Relaxed structures from a DFT study of an N dangling bond (backed by two Si) near the interface of Si2N2O on Si(001)

They can include metastable forms and reference structures, such as a clean host or a free molecule. Learned potentials proposed many of the starting structures, and made any amorphous part.

A periodic cell (H7N50O25Si161, net moment 1 μB), relaxed in HSE06:
243
Lattice="11.5491 0 0 0 11.5491 0 -0.0578 0.2343 28.0609" pbc="T T T"
O 7.339 7.493 0.107
N 11.323 0.228 0.156
N 3.505 3.317 0.358
Si 9.511 3.911 0.73
Si 6.55 11.502 0.674
Si 1.376 0.326 0.884
Si 5.101 3.698 0.916
Si 5.877 7.636 0.867
Si 1.359 7.752 0.908
Si 9.706 0.102 0.977
Si 10.475 7.802 1.011
Si 2.083 4.011 1.135
Si 1.89 9.8 2.035
Si 5.824 1.818 2.11
Si 9.626 5.865 2.096
Si 5.959 9.654 2.094
Si 5.584 5.71 2.187
Si 9.539 2.06 2.254
Si 9.756 9.68 2.253
Si 1.675 2.077 2.407
Si 1.923 5.969 2.365
Si 3.894 9.761 3.373
Si 3.812 1.916 3.48
Si 7.642 5.811 3.451
Si 7.634 1.993 3.593
Si 11.478 5.771 3.604
Si 7.783 9.62 3.568
Si 0.092 9.746 3.616
Si 11.369 2.04 3.746
Si 3.826 5.926 3.692
Si 3.829 0.046 4.883
Si 3.834 3.877 4.867
Si 7.673 3.938 4.902
Si 7.681 7.704 4.912
Si 11.534 7.763 4.917
Si 3.865 7.899 4.911
Si 7.699 11.582 4.909
Si 11.515 0.072 5.014
Si 11.48 3.944 5.054
Si 5.743 3.934 6.25
Si 1.929 0.071 6.296
Si 5.758 0.06 6.254
Si 1.932 3.892 6.273
Si 9.543 3.935 6.34
Si 9.604 7.748 6.296
Si 1.925 7.786 6.271
Si 5.767 7.802 6.298
Si 9.579 11.594 6.333
Si 5.761 2.007 7.61
Si 1.941 5.827 7.611
Si 5.734 5.841 7.636
Si 1.923 1.995 7.654
Si 9.581 1.993 7.667
Si 9.587 5.84 7.691
Si 1.9 9.698 7.655
Si 5.762 9.723 7.662
Si 9.577 9.674 7.683
Si -0.019 1.999 8.997
Si 3.848 2.021 8.996
Si 7.656 2.004 9.015
Si 0.012 5.799 8.981
Si 3.823 5.817 9.014
Si 7.649 5.832 9.027
Si -0.019 9.69 9.019
Si 3.83 9.715 9.02
Si 7.658 9.72 9.053
Si 0.006 7.721 10.32
Si 3.825 7.754 10.332
Si -0.018 0.092 10.363
Si 3.837 0.125 10.368
Si 7.66 0.116 10.409
Si -0.005 3.898 10.398
Si 3.817 3.904 10.417
Si 7.662 3.901 10.413
Si 7.644 7.763 10.358
Si 9.615 7.727 11.634
Si 9.614 0.104 11.728
Si 1.911 0.162 11.724
Si 5.72 7.726 11.708
Si 1.917 7.757 11.694
Si 5.727 0.127 11.774
Si 1.893 3.897 11.816
Si 5.734 3.881 11.792
Si 9.613 3.892 11.764
Si 9.626 9.652 12.948
Si 1.905 9.74 12.954
Si 5.695 9.675 12.989
Si 5.746 5.816 13.113
Si 1.92 5.871 13.115
Si 9.575 5.859 13.059
Si 9.657 1.98 13.179
Si 1.887 1.994 13.262
Si 5.72 2.01 13.256
Si 7.669 9.541 14.205
Si 3.772 9.695 14.34
Si 0 9.823 14.282
Si 11.493 5.992 14.392
Si 7.733 1.94 14.528
Si 3.851 5.8 14.506
Si 7.676 5.779 14.466
Si 3.787 1.983 14.706
Si 11.515 2.037 14.695
Si 7.659 11.365 15.593
Si 3.774 7.8 15.72
Si 7.598 7.751 15.733
Si -0.025 7.997 15.673
Si 7.815 3.894 15.9
Si -0.004 4.19 15.853
Si 3.795 11.438 15.91
Si 11.438 11.489 15.946
Si 3.803 4.001 16.08
Si 9.551 8.224 16.916
Si 5.845 10.684 16.894
Si 1.853 7.862 17.085
Si 5.649 8.169 17.06
Si 5.892 3.664 17.224
Si 9.363 11.119 17.168
Si 9.727 4.432 17.318
Si 1.797 4.641 17.329
Si 1.831 11.098 17.265
O 9.28 1.004 18.006
N 1.685 6.301 18.031
N 1.918 9.44 17.983
N 9.103 9.593 18.052
N 6.083 2.192 18.259
H 10.048 3.357 18.277
O 5.321 7.255 18.424
O 1.497 3.492 18.483
Si 9.768 6.592 18.476
N 1.938 0.649 18.614
N 6.296 4.685 18.619
Si 6.157 0.497 18.72
N 8.264 7.164 19.112
Si 1.728 2.201 19.422
Si 5.485 5.965 19.42
Si 8.842 1.463 19.485
Si 6.634 3.26 19.504
Si 8.312 8.859 19.485
N 11.027 7.058 19.646
N 4.864 11.216 19.601
Si 3.32 0.34 19.715
Si 1.118 6.556 19.684
Si 1.679 9.449 19.687
N 7.49 0.486 19.876
H 7.895 6.688 19.93
O 6.827 9.397 19.933
N 3.368 2.045 19.971
N 8.236 3.021 19.966
N 4.088 5.12 19.982
O 0.107 9.661 20.031
N 2.123 7.903 20.342
O 10.114 1.171 20.442
N 2.549 10.614 20.615
Si 4.11 3.412 20.659
Si 10.862 8.418 20.719
Si 5.515 10.014 20.738
O 5.702 3.122 20.84
N 1.333 5.312 20.786
O 6.229 6.447 20.835
N 0.801 2.489 20.931
N 9.253 8.829 20.938
Si 2.992 5.47 21.237
N 4.746 8.597 21.442
Si 7.491 0.339 21.589
Si 10.839 2.065 21.586
Si 8.429 3.263 21.68
O 10.039 3.491 21.782
Si 1.334 3.897 21.787
Si 3.087 8.13 21.811
N 3.05 3.877 21.875
N 6.038 11.105 21.997
H 7.696 4.437 22.137
Si 5.895 7.435 22.121
O -0.026 8.204 22.191
Si 2.429 10.768 22.29
N 8.701 10.982 22.346
N 8.035 1.769 22.484
N 3.075 6.577 22.508
Si 8.679 9.304 22.484
N 7.154 8.466 22.735
O 3.622 11.706 22.749
O 1.082 11.432 22.827
N 2.586 9.246 22.992
Si 5.145 0.308 23.232
N 10.747 1.415 23.204
Si 9.131 0.723 23.41
N 5.155 2.023 23.377
H 6.032 2.521 23.436
N 0.787 4.253 23.433
N 5.38 6.365 23.471
Si 11.093 8.079 23.747
Si 0.807 1.084 23.88
O 7.938 6.18 23.855
N 10.53 6.505 23.941
N 9.708 9.112 23.917
N 2.183 2.132 23.952
Si 3.773 5.964 23.991
Si 3.854 2.594 24.289
N 3.485 4.309 24.44
Si 11.299 5.098 24.418
Si 6.529 6.013 24.628
Si 2.188 9.352 24.649
Si 1.877 3.686 24.674
Si 9.196 5.977 24.822
N 0.867 8.214 24.849
N 5.451 11.366 24.821
H 1.76 10.691 24.926
N 8.521 11.586 24.908
N 9.842 4.38 25.019
H 5.496 10.397 25.096
O 6.625 4.514 25.239
Si 9.182 10.043 25.279
O 0.555 0.71 25.439
N 3.201 6.792 25.399
O 6.411 7.132 25.801
O 3.423 9.301 25.76
N 0.687 5.507 25.851
Si 1.507 6.974 25.865
N 4.118 2.063 25.956
Si 5.427 0.985 26.067
N 6.866 1.979 26.147
O 8.074 9.213 26.136
O 8.896 6.706 26.242
N 9.794 1.759 26.318
N 1.632 3.227 26.336
O 10.399 10.5 26.268
Si 8.259 1.002 26.371
Si 9.754 3.454 26.45
Si 10.967 0.483 26.531
Si 6.89 3.643 26.607
Si 7.682 7.728 26.61
Si 3.534 7.943 26.653
Si 2.941 2.421 27.14
Si 0.804 4.412 27.251
N 8.375 3.889 27.391
N 1.973 7.647 27.391
O 5.461 11.679 27.462
O 5.776 4.237 27.572
N 10.79 4.001 27.691
O 4.686 8.015 27.748
H 10.012 8.167 27.661
O 2.404 1.006 27.788
N 8.146 0.306 28.005

A periodic cell (H7N50O25Si161, charge +1), relaxed in HSE06:
243
Lattice="11.5491 0 0 0 11.5491 0 -0.0578 0.2343 28.0609" pbc="T T T"
O 7.343 7.484 0.094
N 11.328 0.225 0.168
N 3.504 3.313 0.371
Si 9.505 3.922 0.714
Si 6.557 11.496 0.659
Si 5.886 7.628 0.843
Si 1.377 0.328 0.883
Si 5.092 3.684 0.939
Si 1.366 7.752 0.894
Si 9.711 0.106 0.97
Si 10.477 7.808 1.011
Si 2.081 4.017 1.126
Si 1.894 9.796 2.044
Si 5.816 1.801 2.136
Si 9.626 5.869 2.1
Si 5.962 9.646 2.094
Si 5.589 5.712 2.196
Si 9.538 2.071 2.255
Si 9.762 9.682 2.26
Si 1.681 2.086 2.415
Si 1.926 5.973 2.368
Si 3.9 9.759 3.371
Si 3.809 1.905 3.494
Si 7.644 5.812 3.453
Si 7.638 1.986 3.597
Si 11.479 5.775 3.604
Si 7.784 9.622 3.564
Si 0.098 9.748 3.62
Si 11.37 2.038 3.747
Si 3.829 5.926 3.693
Si 3.834 3.878 4.88
Si 7.673 3.939 4.909
Si 7.686 7.704 4.915
Si 11.536 7.763 4.925
Si 3.865 7.899 4.918
Si 3.833 11.586 4.898
Si 7.703 11.577 4.919
Si 11.52 0.074 5.024
Si 11.485 3.949 5.062
Si 1.933 0.069 6.306
Si 5.763 0.06 6.262
Si 1.936 3.89 6.284
Si 5.747 3.93 6.258
Si 9.546 3.931 6.342
Si 1.927 7.787 6.276
Si 5.771 7.804 6.297
Si 9.605 7.752 6.298
Si 9.583 11.594 6.34
Si 5.762 2.005 7.621
Si 1.94 5.831 7.621
Si 5.738 5.844 7.64
Si 1.926 1.99 7.665
Si 9.584 1.992 7.675
Si 9.589 5.844 7.692
Si 1.903 9.695 7.665
Si 5.766 9.721 7.668
Si 9.581 9.675 7.689
Si -0.018 1.999 9.002
Si 3.854 2.02 9.005
Si 7.66 2.005 9.022
Si 0.01 5.797 8.984
Si 3.83 5.816 9.019
Si 7.652 5.828 9.029
Si -0.018 9.69 9.023
Si 3.836 9.716 9.023
Si 7.663 9.72 9.057
Si 0.005 7.723 10.32
Si 3.829 7.758 10.335
Si -0.017 0.091 10.365
Si 3.839 0.118 10.372
Si 7.662 0.113 10.413
Si -0.006 3.899 10.398
Si 3.816 3.903 10.42
Si 7.662 3.903 10.418
Si 7.65 7.765 10.359
Si 9.617 7.72 11.64
Si 9.618 0.104 11.734
Si 1.914 0.167 11.722
Si 5.729 7.721 11.713
Si 1.917 7.756 11.69
Si 5.733 0.127 11.782
Si 1.892 3.899 11.813
Si 5.734 3.881 11.796
Si 9.615 3.891 11.764
Si 1.905 9.741 12.941
Si 9.626 9.65 12.947
Si 5.699 9.674 12.995
Si 5.747 5.816 13.116
Si 1.92 5.87 13.11
Si 9.572 5.855 13.061
Si 9.653 1.984 13.178
Si 1.885 1.999 13.256
Si 5.714 2.008 13.255
Si 7.682 9.532 14.223
Si 3.763 9.693 14.34
Si 0.009 9.827 14.284
Si 11.496 5.992 14.393
Si 7.731 1.946 14.531
Si 3.844 5.8 14.508
Si 7.676 5.771 14.473
Si 3.78 1.989 14.71
Si 11.516 2.049 14.695
Si 7.639 11.374 15.585
Si 7.586 7.738 15.743
Si 3.767 7.8 15.715
Si 11.511 7.997 15.667
Si 7.807 3.893 15.91
Si -0.012 4.196 15.855
Si 3.796 11.439 15.899
Si 11.435 11.502 15.928
Si 3.798 4.003 16.081
Si 9.548 8.227 16.919
Si 5.836 10.682 16.906
Si 1.847 7.861 17.1
Si 5.636 8.165 17.073
Si 5.881 3.657 17.244
Si 9.361 11.124 17.173
Si 9.721 4.443 17.328
Si 1.79 4.65 17.347
Si 1.823 11.098 17.278
O 9.283 1.008 17.993
N 1.673 6.308 18.029
N 1.91 9.441 17.972
N 9.098 9.598 18.018
N 6.083 2.186 18.254
H 10.062 3.36 18.269
O 5.3 7.233 18.401
O 1.493 3.485 18.471
Si 9.759 6.601 18.503
N 1.939 0.653 18.602
N 6.289 4.682 18.617
Si 6.155 0.492 18.744
N 8.249 7.181 19.095
Si 1.728 2.2 19.43
Si 5.478 5.964 19.438
Si 8.847 1.461 19.487
Si 6.638 3.258 19.508
Si 8.3 8.874 19.494
N 11.018 7.065 19.648
N 4.86 11.202 19.588
Si 3.327 0.337 19.718
Si 1.106 6.565 19.706
Si 1.677 9.449 19.697
O 6.801 9.423 19.836
N 7.502 0.483 19.867
H 7.849 6.714 19.907
N 3.37 2.046 19.959
N 8.244 3.023 19.951
N 4.075 5.111 19.972
O 0.104 9.665 20.002
N 2.112 7.902 20.336
O 10.129 1.17 20.425
N 2.536 10.626 20.61
Si 4.11 3.411 20.659
Si 10.842 8.446 20.722
O 5.701 3.115 20.835
N 1.331 5.304 20.777
O 6.225 6.449 20.819
Si 5.533 9.985 20.757
N 0.804 2.484 20.929
N 9.251 8.885 20.911
Si 2.992 5.468 21.241
N 4.727 8.58 21.402
Si 7.498 0.33 21.592
Si 10.841 2.059 21.586
Si 8.436 3.266 21.675
O 10.048 3.49 21.768
Si 1.333 3.894 21.787
Si 3.103 8.124 21.806
N 3.049 3.872 21.874
N 6.014 11.159 21.957
H 7.697 4.442 22.11
Si 5.967 7.488 22.129
O -0.036 8.207 22.182
Si 2.433 10.769 22.29
N 8.692 10.969 22.354
N 8.046 1.771 22.471
N 3.05 6.574 22.511
Si 8.589 9.259 22.494
N 7.174 8.451 22.654
O 1.082 11.427 22.825
O 3.613 11.721 22.752
N 2.594 9.245 22.985
Si 5.144 0.325 23.212
N 10.75 1.415 23.203
Si 9.133 0.705 23.395
N 5.153 2.039 23.379
H 6.029 2.541 23.422
N 0.788 4.252 23.429
N 5.375 6.356 23.456
Si 11.078 8.094 23.743
Si 0.806 1.078 23.877
O 7.943 6.042 23.877
N 10.53 6.508 23.945
N 9.72 9.133 23.921
N 2.181 2.129 23.962
Si 3.783 5.968 23.979
Si 3.854 2.605 24.288
N 3.476 4.312 24.445
Si 11.307 5.105 24.411
Si 6.517 5.991 24.609
Si 2.19 9.353 24.638
Si 1.875 3.685 24.67
Si 9.203 5.963 24.829
N 0.869 8.217 24.842
N 5.461 11.373 24.802
H 1.768 10.694 24.918
N 8.535 11.592 24.916
N 9.872 4.371 25.032
H 5.571 10.401 25.046
O 6.54 4.498 25.267
Si 9.189 10.038 25.272
O 0.553 0.705 25.441
N 3.204 6.792 25.398
O 6.421 7.12 25.786
O 3.419 9.308 25.765
N 0.696 5.51 25.851
Si 1.51 6.981 25.85
N 4.123 2.061 25.96
Si 5.431 0.98 26.054
O 8.073 9.224 26.147
N 6.87 1.973 26.167
O 8.912 6.717 26.241
N 1.631 3.225 26.344
O 10.387 10.498 26.3
Si 8.266 1 26.363
N 9.8 1.757 26.355
Si 10.966 0.475 26.529
Si 9.767 3.452 26.452
Si 6.883 3.641 26.609
Si 7.685 7.729 26.584
Si 3.539 7.944 26.639
Si 2.943 2.42 27.133
Si 0.804 4.419 27.241
N 8.38 3.898 27.383
N 1.976 7.647 27.39
O 5.465 11.675 27.46
O 5.806 4.218 27.63
N 10.797 4.003 27.707
H 10.007 8.168 27.665
O 2.413 1.01 27.807
O 4.681 8.011 27.753
N 8.15 0.305 28.019

A periodic cell (H15N100O50Si322, net moment 1 μB), relaxed in HSE06:
487
Lattice="11.5491 11.5491 0 -11.5491 11.5491 0 -0.0578 0.2343 28.0609" pbc="T T T"
O -4.209 7.489 0.095
O 7.34 7.494 0.109
N -0.223 11.786 0.163
N 11.326 11.766 0.164
N -8.043 14.869 0.369
N 3.507 14.871 0.366
Si -2.042 3.913 0.733
Si -5.002 11.503 0.673
Si 6.545 11.498 0.681
Si -2.038 15.459 0.732
Si -5.668 7.632 0.862
Si 5.877 7.638 0.868
Si 1.36 7.756 0.911
Si -10.171 11.873 0.892
Si 1.38 11.88 0.89
Si -6.444 15.247 0.921
Si 5.099 15.242 0.944
Si 1.36 19.307 0.911
Si -1.075 7.805 1.015
Si 9.705 11.649 0.983
Si -1.844 11.654 0.978
Si -1.075 19.353 1.016
Si 2.083 4.014 1.143
Si 2.082 15.564 1.139
Si -9.655 9.801 2.042
Si 1.893 9.803 2.038
Si -1.926 5.867 2.1
Si -5.588 9.652 2.092
Si 5.959 9.652 2.101
Si -5.727 13.366 2.115
Si 5.818 13.358 2.126
Si -1.924 17.414 2.099
Si 5.586 5.711 2.189
Si 5.585 17.262 2.196
Si -2.014 2.06 2.257
Si -1.792 9.683 2.256
Si -2.012 13.61 2.257
Si -1.792 21.229 2.261
Si 1.675 2.079 2.412
Si 1.921 5.974 2.37
Si 1.677 13.63 2.413
Si 1.922 17.523 2.368
Si -7.651 9.76 3.376
Si 3.895 9.761 3.378
Si -3.907 5.814 3.457
Si -7.739 13.465 3.484
Si 3.807 13.464 3.491
Si -3.908 17.362 3.453
Si -0.072 5.773 3.607
Si -3.766 9.62 3.567
Si 7.783 9.62 3.573
Si 0.093 9.748 3.618
Si -3.916 13.543 3.596
Si 7.633 13.541 3.599
Si -0.071 17.322 3.606
Si 0.093 21.296 3.621
Si -0.183 2.041 3.748
Si 3.827 5.928 3.692
Si -0.181 13.59 3.748
Si 3.825 17.48 3.695
Si -3.875 3.938 4.905
Si -3.867 7.708 4.915
Si -0.015 7.766 4.919
Si -7.684 7.901 4.916
Si 3.865 7.898 4.914
Si -7.719 11.595 4.885
Si -3.85 11.583 4.91
Si 3.827 11.593 4.89
Si 7.7 11.582 4.915
Si -7.715 15.428 4.869
Si 3.834 15.43 4.87
Si -3.876 15.488 4.904
Si -3.868 19.254 4.916
Si -0.015 19.314 4.92
Si -0.034 0.075 5.017
Si -0.034 11.624 5.016
Si -0.069 3.945 5.056
Si -0.069 15.494 5.055
Si -2.005 3.937 6.342
Si 1.932 3.894 6.274
Si -5.782 7.804 6.3
Si -1.945 7.751 6.298
Si 1.924 7.786 6.272
Si 5.767 7.803 6.3
Si -9.621 11.622 6.297
Si -5.791 11.611 6.255
Si -1.97 11.596 6.334
Si 1.926 11.621 6.3
Si 5.757 11.611 6.257
Si 9.58 11.596 6.337
Si 1.932 15.443 6.275
Si -5.806 15.486 6.251
Si -2.004 15.486 6.341
Si 5.744 15.486 6.252
Si -1.946 19.299 6.298
Si 1.924 19.336 6.274
Si 1.939 5.828 7.613
Si 5.734 5.842 7.638
Si -5.788 13.558 7.611
Si 5.761 13.559 7.612
Si 1.94 17.377 7.614
Si 5.735 17.392 7.638
Si -1.962 5.843 7.691
Si -9.65 9.7 7.657
Si -5.787 9.725 7.664
Si -1.972 9.677 7.685
Si 1.899 9.698 7.658
Si 5.762 9.725 7.665
Si 9.577 9.676 7.686
Si -9.625 13.546 7.654
Si -1.967 13.544 7.667
Si 1.924 13.546 7.655
Si 9.582 13.544 7.669
Si -1.962 17.391 7.692
Si -0.018 2.001 8.997
Si -3.9 5.835 9.028
Si 0.011 5.801 8.982
Si 3.823 5.819 9.014
Si -7.72 9.717 9.02
Si -0.02 9.692 9.02
Si 3.829 9.717 9.02
Si -7.701 13.573 8.995
Si -3.892 13.556 9.014
Si -0.018 13.55 8.997
Si 3.848 13.573 8.996
Si 7.657 13.555 9.015
Si -3.9 17.384 9.027
Si 0.01 17.35 8.982
Si 3.823 17.368 9.015
Si -0.02 21.241 9.02
Si -3.891 9.722 9.053
Si 7.658 9.721 9.054
Si 0.006 7.723 10.321
Si 3.826 7.757 10.332
Si 0.005 19.272 10.321
Si 3.825 19.306 10.331
Si -0.018 0.094 10.364
Si -0.006 3.9 10.398
Si -3.904 7.766 10.358
Si 7.644 7.765 10.359
Si -0.017 11.643 10.364
Si -7.712 11.676 10.367
Si -3.889 11.668 10.408
Si 3.837 11.676 10.367
Si 7.66 11.667 10.409
Si -0.006 15.449 10.399
Si -7.733 15.455 10.417
Si -3.888 15.452 10.413
Si 3.817 15.455 10.417
Si 7.661 15.452 10.413
Si -1.934 7.728 11.634
Si -1.935 19.277 11.635
Si -5.829 7.729 11.706
Si 5.72 7.729 11.707
Si 1.917 7.76 11.692
Si -9.637 11.713 11.722
Si -1.935 11.655 11.726
Si 1.912 11.714 11.722
Si 9.614 11.655 11.727
Si 1.917 19.309 11.692
Si -1.937 3.893 11.763
Si 1.894 3.899 11.814
Si -5.821 11.678 11.772
Si 5.727 11.678 11.773
Si -5.816 15.433 11.79
Si -1.938 15.443 11.763
Si 1.894 15.448 11.815
Si 5.734 15.432 11.79
Si -1.922 9.655 12.946
Si -1.923 21.204 12.947
Si -9.644 9.742 12.953
Si -5.853 9.678 12.987
Si 1.906 9.743 12.952
Si 5.696 9.678 12.989
Si -1.973 5.861 13.057
Si 1.921 5.873 13.113
Si -5.804 17.368 13.112
Si -1.974 17.41 13.058
Si 1.92 17.422 13.113
Si 5.746 17.369 13.11
Si -1.894 1.981 13.177
Si -1.893 13.531 13.177
Si -9.662 13.545 13.26
Si 1.887 13.546 13.262
Si -5.829 13.562 13.252
Si 5.719 13.561 13.253
Si -3.879 9.544 14.201
Si 7.669 9.543 14.204
Si -7.777 9.697 14.336
Si 3.772 9.697 14.338
Si 0.001 9.828 14.278
Si -0.001 21.375 14.279
Si -0.055 5.994 14.388
Si -0.056 17.543 14.389
Si -3.874 5.781 14.462
Si 3.85 5.803 14.506
Si -3.818 13.491 14.523
Si 7.731 13.49 14.524
Si -3.875 17.329 14.464
Si 3.851 17.352 14.504
Si -0.034 2.04 14.69
Si -7.761 13.533 14.703
Si 3.788 13.533 14.706
Si -0.034 13.591 14.691
Si -3.89 11.368 15.588
Si 7.659 11.367 15.592
Si -3.947 7.753 15.728
Si 3.774 7.804 15.72
Si -0.021 8.001 15.666
Si -3.949 19.3 15.731
Si 3.776 19.353 15.717
Si -0.024 19.549 15.669
Si 0 4.192 15.848
Si -3.737 3.895 15.895
Si -7.752 11.44 15.906
Si 3.795 11.439 15.91
Si -0.109 11.494 15.942
Si -3.737 15.443 15.898
Si -0.002 15.743 15.85
Si -0.108 23.042 15.942
Si 3.805 4.002 16.079
Si 3.806 15.553 16.079
Si -1.994 8.23 16.906
Si -5.703 10.687 16.89
Si 5.845 10.685 16.893
Si -1.997 19.773 16.913
Si 1.852 7.864 17.084
Si -5.896 8.175 17.054
Si 5.651 8.171 17.058
Si 1.854 19.414 17.081
Si -2.184 11.125 17.161
Si 9.367 11.12 17.163
Si -5.657 15.213 17.224
Si 5.894 15.217 17.224
Si -1.822 4.432 17.307
Si 1.799 4.64 17.326
Si -9.716 11.102 17.26
Si 1.829 11.101 17.264
Si -1.823 15.982 17.314
Si 1.799 16.192 17.324
N 1.686 6.301 18.027
N 1.908 9.443 17.984
N -2.447 9.597 18.044
N 9.101 9.593 18.046
O -2.267 12.556 18.002
O 9.285 12.551 18.006
N 1.686 17.852 18.026
N 1.917 20.993 17.978
H -1.503 3.361 18.272
N -5.465 13.74 18.258
N 6.086 13.742 18.256
H -1.5 14.908 18.274
O -6.223 7.257 18.417
O 5.321 7.254 18.421
O 1.495 3.493 18.481
Si -1.777 6.593 18.459
O 1.499 15.045 18.48
Si -1.783 18.141 18.473
N -9.61 12.202 18.609
N 1.938 12.204 18.611
N -5.251 16.234 18.619
N 6.304 16.236 18.62
Si -5.392 12.043 18.722
Si 6.157 12.047 18.721
N -3.283 7.166 19.087
N -3.287 18.715 19.107
Si 1.729 2.202 19.421
Si 5.487 5.965 19.418
Si 1.731 13.755 19.421
Si 5.5 17.523 19.418
Si -3.243 8.859 19.472
Si 8.311 8.86 19.481
Si -2.704 13.011 19.484
Si 8.847 13.008 19.486
Si -4.913 14.808 19.503
Si 6.639 14.808 19.502
N -0.524 7.047 19.639
N -6.687 11.213 19.599
N 4.862 11.219 19.604
N -0.525 18.604 19.644
Si 1.119 6.553 19.682
Si 1.667 9.449 19.689
Si -8.228 11.89 19.712
Si 3.318 11.891 19.715
Si 1.116 18.107 19.68
Si 1.674 21.002 19.682
H -3.643 6.686 19.906
O -4.726 9.396 19.929
O 6.825 9.398 19.931
N -4.055 12.032 19.874
N 7.492 12.034 19.876
H -3.656 18.24 19.924
N 4.09 5.121 19.981
O 0.094 9.649 20.04
N -8.18 13.596 19.969
N 3.371 13.599 19.968
N -3.312 14.568 19.965
N 8.241 14.566 19.962
N 4.107 16.68 19.994
O 0.101 21.211 20.024
N 2.12 7.904 20.34
N 2.114 19.455 20.337
O -1.43 12.722 20.439
O 10.117 12.718 20.446
N -9.009 10.621 20.612
N 2.539 10.618 20.612
Si -0.698 8.398 20.72
Si -6.031 10.017 20.748
Si 5.516 10.016 20.738
Si -7.437 14.961 20.657
Si 4.117 14.964 20.66
Si -0.689 19.967 20.715
N 1.338 5.311 20.786
O 6.229 6.45 20.833
O -5.284 6.474 20.824
O -5.845 14.67 20.84
O 5.708 14.668 20.838
N 1.339 16.863 20.78
N 0.804 2.489 20.934
N -2.314 8.801 20.935
N 0.805 14.042 20.931
N -2.298 20.379 20.935
Si 2.996 5.47 21.238
Si 2.997 17.023 21.237
N -6.815 8.594 21.431
N 4.745 8.6 21.442
Si -0.707 2.066 21.59
Si -4.057 11.889 21.589
Si 7.494 11.888 21.59
Si -0.706 13.617 21.584
Si -3.118 3.262 21.677
Si -3.117 14.811 21.679
O -1.509 3.491 21.784
Si 1.34 3.897 21.788
Si 3.085 8.131 21.81
O -1.507 15.042 21.78
Si 1.338 15.45 21.785
Si 3.084 19.681 21.802
N 3.056 3.877 21.877
N 3.054 15.43 21.872
N -5.525 11.142 21.989
N 6.041 11.106 21.998
H -3.858 4.435 22.121
Si -5.641 7.45 22.102
Si 5.894 7.436 22.12
H -3.85 15.985 22.135
O -0.036 8.175 22.188
O -0.028 19.755 22.188
Si -9.124 10.774 22.287
Si 2.428 10.771 22.287
N -2.842 10.979 22.339
N 8.705 10.982 22.347
N 3.076 6.58 22.508
Si -2.863 9.296 22.477
Si 8.679 9.304 22.482
N -3.509 13.319 22.483
N 8.037 13.319 22.485
N 3.068 18.131 22.508
N -4.377 8.472 22.737
N 7.153 8.468 22.733
O -7.937 11.718 22.749
O 3.625 11.707 22.74
O -10.47 11.431 22.836
O 1.086 11.437 22.83
N 2.582 9.248 22.989
N -8.96 9.251 22.987
N -0.801 1.418 23.21
Si -6.414 11.875 23.227
Si 5.145 11.858 23.231
N -0.797 12.968 23.203
N 0.796 4.257 23.434
Si -2.411 12.268 23.402
Si 9.133 12.272 23.413
N -6.39 13.586 23.391
N 5.159 13.574 23.378
H -5.518 14.094 23.408
H 6.04 14.065 23.439
N 0.792 15.807 23.434
N -6.166 6.391 23.468
N 5.381 6.366 23.471
H -4.758 8.807 23.621
Si -0.459 8.069 23.749
Si -0.457 19.628 23.744
Si 0.808 1.086 23.887
O -3.605 6.052 23.873
N -1.817 9.132 23.912
Si 0.811 12.639 23.881
O -3.61 17.73 23.857
N -1.018 18.054 23.941
N -1.842 20.659 23.916
Si 3.775 5.97 23.993
N -1.026 6.497 23.957
N -9.364 13.684 23.963
N 2.191 13.684 23.954
Si 3.775 17.523 23.986
Si -7.692 14.154 24.301
Si 3.862 14.15 24.293
N 3.484 4.316 24.447
Si -0.24 5.096 24.423
N 3.491 15.865 24.435
Si -0.248 16.648 24.421
Si -5.024 5.981 24.621
Si 2.182 9.351 24.647
Si -5.019 17.562 24.629
Si 2.189 20.901 24.642
Si 1.878 3.69 24.683
Si 1.884 15.239 24.67
Si -2.348 5.939 24.838
N 0.87 8.204 24.846
N -6.13 11.364 24.823
N 5.445 11.366 24.822
Si -2.352 17.526 24.823
N 0.869 19.765 24.845
H -9.781 10.69 24.934
H 1.74 10.684 24.928
N -3.02 11.583 24.905
N 8.521 11.584 24.911
N -1.679 4.355 25.031
N -1.705 15.929 25.02
H -6.334 10.425 25.136
H 5.487 10.396 25.093
O -4.924 16.063 25.24
Si -2.34 10.048 25.277
Si 9.182 10.04 25.279
O 6.547 16.044 25.264
N 3.207 6.798 25.402
O -10.992 12.254 25.445
O 0.56 12.27 25.442
N 3.199 18.342 25.399
O -8.109 9.298 25.746
O -5.114 7.144 25.763
O 6.41 7.13 25.804
O 3.418 9.308 25.759
N 0.698 5.504 25.856
Si 1.513 6.974 25.869
N 0.68 17.065 25.858
Si 1.504 18.528 25.866
N -7.429 13.625 25.968
N 4.124 13.619 25.961
O -3.457 9.201 26.111
O 8.072 9.211 26.134
Si -6.125 12.541 26.067
Si 5.425 12.531 26.072
N -4.681 13.524 26.139
O -2.646 6.688 26.249
N 6.867 13.519 26.156
O -2.653 18.255 26.243
N 1.632 3.226 26.345
O -1.137 10.506 26.279
N -1.754 13.308 26.321
N 9.797 13.293 26.334
N 1.64 14.788 26.336
O -1.148 22.04 26.269
Si -3.288 12.546 26.368
Si 8.259 12.542 26.379
Si -1.784 3.437 26.461
Si -0.575 12.041 26.537
Si 10.97 12.02 26.539
Si -1.795 15.002 26.451
Si -3.851 7.721 26.602
Si -4.658 15.188 26.605
Si 6.882 15.181 26.621
Si -3.867 19.277 26.612
Si 3.535 7.952 26.655
Si 3.535 19.491 26.651
Si 2.945 13.978 27.145
Si -8.608 13.974 27.151
Si 0.805 4.411 27.26
Si 0.804 15.965 27.253
N -3.17 3.885 27.384
N 1.976 7.651 27.394
N -3.174 15.435 27.391
N 1.975 19.209 27.389
O -6.092 11.684 27.461
O 5.457 11.675 27.466
O -5.772 15.778 27.574
O 5.797 15.778 27.615
N -0.756 3.994 27.705
O -6.854 8.008 27.738
O 4.689 8.027 27.749
H -1.539 8.169 27.665
N -0.758 15.548 27.692
H -1.539 19.719 27.666
O -9.142 12.556 27.797
O 2.404 12.564 27.791
N 8.143 11.848 28.013
N -3.404 11.854 28.003
